Relaxed point defects in CoAl4 (Imma)

Each is one defect in a periodic cell, named by the atoms that it adds and removes. Nearby atoms may have rearranged, and its site needn't be the most stable one. Unless it was free, the lattice is the bulk crystal's, which may come from another functional.

One Co vacancy (Al64Co15), relaxed in r2SCAN:
79
Lattice="-8.2515 7.9481 0 0 -7.9481 -9.2794 -16.5031 -15.8962 -18.5588" pbc="T T T"
Al -16.503 -17.87 -24.158
Co -22.695 -13.909 -23.569
Co -14.442 -17.881 -22.765
Al -20.626 -13.909 -22.202
Al -18.569 -15.651 -21.911
Al -22.692 -12.163 -21.864
Al -18.569 -12.167 -21.911
Al -16.503 -17.858 -21.59
Al -12.377 -17.883 -21.596
Al -22.689 -9.931 -20.149
Al -18.569 -9.939 -20.149
Al -12.327 -15.664 -19.851
Al -16.503 -15.59 -19.911
Al -20.679 -12.154 -19.851
Al -16.503 -12.228 -19.911
Al -18.671 -13.909 -19.638
Al -14.335 -13.909 -19.638
Co -16.503 -10.013 -18.965
Co -20.629 -9.935 -18.971
Co -12.429 -13.909 -18.118
Al -18.571 -9.949 -17.577
Al -14.435 -9.949 -17.577
Al -16.503 -11.696 -17.198
Al -12.378 -11.667 -17.229
Al -20.629 -8.203 -17.229
Al -16.503 -8.225 -17.231
Al -14.514 -13.909 -16.973
Al -10.339 -13.909 -16.948
Al -20.661 -5.961 -15.507
Al -16.503 -5.961 -15.531
Al -14.442 -11.683 -15.221
Al -10.316 -11.666 -15.236
Al -18.567 -8.205 -15.236
Al -14.439 -8.205 -15.236
Al -12.377 -9.935 -14.885
Al -8.252 -9.948 -14.879
Co -18.573 -5.961 -14.341
Co -14.433 -5.961 -14.341
Co -10.313 -9.937 -13.486
Co -6.19 -9.937 -13.486
Al -16.503 -5.961 -12.974
Al -12.38 -5.961 -12.923
Al -14.437 -7.703 -12.631
Al -10.314 -7.708 -12.585
Al -6.189 -7.708 -12.585
Al -14.437 -4.219 -12.631
Al -10.314 -4.215 -12.585
Al -8.252 -9.96 -12.311
Al -4.126 -9.935 -12.317
Al -14.437 -1.991 -10.87
Al -10.317 -1.983 -10.87
Al -4.176 -7.716 -10.572
Al -12.327 -4.206 -10.572
Al -8.252 -7.737 -10.547
Al -8.252 -4.185 -10.547
Al -10.304 -5.961 -10.228
Al -6.199 -5.961 -10.228
Co -12.377 -1.987 -9.692
Co -8.252 -1.909 -9.686
Co -8.252 -5.961 -8.84
Co -4.074 -5.961 -8.839
Al -10.319 -1.973 -8.297
Al -6.184 -1.973 -8.297
Al -8.252 -3.697 -7.951
Al -4.125 -3.719 -7.95
Al -12.377 -0.255 -7.95
Al -8.252 -0.226 -7.919
Al -6.164 -5.961 -7.668
Al -1.989 -5.961 -7.693
Al -12.345 1.987 -6.228
Al -8.252 1.987 -6.108
Al -6.187 -3.717 -5.956
Al -2.061 -3.735 -5.942
Al -10.313 -0.239 -5.942
Al -6.19 -0.239 -5.942
Al -4.126 -1.987 -5.606
Co -10.311 1.987 -5.01
Co -2.061 -1.985 -4.206
Al -8.252 1.987 -3.559

One Al vacancy (Al63Co16), relaxed in r2SCAN:
79
Lattice="-8.2515 7.9481 0 0 -7.9481 -9.2794 -16.5031 -15.8962 -18.5588" pbc="T T T"
Al -18.561 -16.157 -24.5
Al -16.503 -17.892 -24.164
Co -22.559 -13.909 -23.606
Co -14.442 -17.901 -22.762
Al -20.604 -13.909 -22.23
Al -18.561 -15.654 -21.889
Al -14.445 -15.654 -21.889
Al -22.771 -12.246 -21.871
Al -18.561 -12.164 -21.889
Al -16.503 -17.947 -21.587
Al -12.377 -17.883 -21.59
Al -22.694 -9.945 -20.154
Al -18.563 -9.926 -20.154
Al -16.503 -15.662 -19.898
Al -12.392 -15.634 -19.865
Al -20.614 -12.184 -19.865
Al -16.503 -12.156 -19.898
Al -18.572 -13.909 -19.405
Al -14.434 -13.909 -19.405
Co -20.629 -9.935 -18.981
Co -16.503 -9.945 -18.959
Co -16.503 -13.909 -18.264
Co -12.399 -13.909 -18.105
Al -18.555 -9.946 -17.576
Al -14.451 -9.946 -17.576
Al -16.503 -11.731 -17.237
Al -12.376 -11.663 -17.248
Al -20.628 -8.208 -17.248
Al -16.503 -8.211 -17.23
Al -10.31 -13.909 -16.963
Al -14.714 -13.909 -16.746
Al -20.637 -5.961 -15.588
Al -16.503 -5.961 -15.515
Al -14.429 -11.68 -15.2
Al -10.31 -11.662 -15.221
Al -14.445 -8.209 -15.221
Al -10.325 -8.191 -15.2
Al -12.377 -9.935 -14.886
Al -8.252 -9.926 -14.884
Co -18.562 -5.961 -14.345
Co -14.444 -5.961 -14.345
Co -10.313 -9.917 -13.482
Co -6.19 -9.917 -13.482
Al -12.402 -5.961 -12.951
Al -16.503 -5.961 -12.947
Al -10.235 -7.624 -12.592
Al -6.268 -7.624 -12.592
Al -10.235 -4.298 -12.592
Al -14.445 -4.216 -12.61
Al -8.252 -9.871 -12.308
Al -4.126 -9.935 -12.31
Al -14.443 -1.977 -10.874
Al -10.312 -1.997 -10.874
Al -4.111 -7.686 -10.585
Al -12.392 -4.236 -10.585
Al -8.252 -7.7 -10.548
Al -8.252 -4.222 -10.548
Al -10.319 -5.961 -10.255
Al -6.184 -5.961 -10.255
Co -12.377 -1.987 -9.701
Co -8.252 -1.977 -9.679
Co -8.252 -5.961 -8.843
Co -4.104 -5.961 -8.826
Al -10.304 -1.976 -8.297
Al -6.199 -1.976 -8.297
Al -8.252 -3.711 -7.95
Al -4.127 -3.714 -7.969
Al -12.378 -0.26 -7.969
Al -8.252 -0.191 -7.957
Al -6.193 -5.961 -7.683
Al -1.79 -5.961 -7.467
Al -12.37 1.987 -6.308
Al -6.193 -3.714 -5.942
Al -2.074 -3.732 -5.92
Al -6.178 -0.243 -5.92
Al -4.126 -1.987 -5.607
Co -10.448 1.987 -5.048
Al -8.252 1.987 -4.711
Co -2.061 -2.005 -4.203
